Relaxed crystal structures

Sc3ZnGa2 (P-3m1), relaxed in r2SCAN:
{"group": "P-3m1", "cell": {"a": 4.714, "c": 11.551}, "sites": [["Sc", "2c", 0, 0, 0.2504], ["Sc", "2d", "1/3", "2/3", 0.0824], ["Sc", "2d", "1/3", "2/3", 0.5819], ["Zn", "2d", "1/3", "2/3", 0.3321], ["Ga", "1a", 0, 0, 0], ["Ga", "1b", 0, 0, 0.5], ["Ga", "2d", "1/3", "2/3", 0.8274]]}

Sc3ZnGa2 (Cmcm), relaxed in r2SCAN:
{"group": "Cmcm", "cell": {"a": 3.545, "b": 10.586, "c": 12.385}, "sites": [["Sc", "4c", 0, 0.8506, 0.25], ["Sc", "8f", 0, 0.1515, 0.084], ["Zn", "4c", 0, 0.5748, 0.25], ["Ga", "8f", 0, 0.4259, 0.0834]]}

LaCo2Ga5 (Immm), relaxed in r2SCAN:
{"group": "Immm", "cell": {"a": 4.007, "b": 6.835, "c": 9.815}, "sites": [["La", "2a", 0, 0, 0], ["Co", "4j", 0.5, 0, 0.2702], ["Ga", "2d", 0.5, 0, 0.5], ["Ga", "8l", 0, 0.1927, 0.3382]]}

Ca3Cu3Ga8 (Immm), relaxed in r2SCAN:
{"group": "Immm", "cell": {"a": 4.216, "b": 9.665, "c": 12.228}, "sites": [["Ca", "2a", 0, 0, 0], ["Ca", "4i", 0, 0, 0.306], ["Cu", "2d", 0.5, 0, 0.5], ["Cu", "4h", 0, 0.1979, 0.5], ["Ga", "8l", 0, 0.2879, 0.1262], ["Ga", "8l", 0, 0.3629, 0.3396]]}

La3Co2Ga3 (C2/m), relaxed in r2SCAN:
{"group": "C2/m", "cell": {"a": 16.261, "b": 4.374, "c": 4.996, "beta": 100.14}, "sites": [["La", "2a", 0, 0, 0], ["La", "4i", 0.1623, 0, 0.5678], ["Co", "4i", 0.2098, 0, 0.0677], ["Ga", "2d", 0, 0.5, 0.5], ["Ga", "4i", 0.3521, 0, 0.9514]]}

La3Co2Ga3 (Cmcm), relaxed in r2SCAN:
{"group": "Cmcm", "cell": {"a": 4.593, "b": 10.399, "c": 14.6}, "sites": [["La", "8f", 0, 0.4022, 0.1107], ["La", "4c", 0, 0.072, 0.25], ["Co", "8f", 0, 0.7066, 0.0817], ["Ga", "8f", 0, 0.1194, 0.038], ["Ga", "4c", 0, 0.7666, 0.25]]}
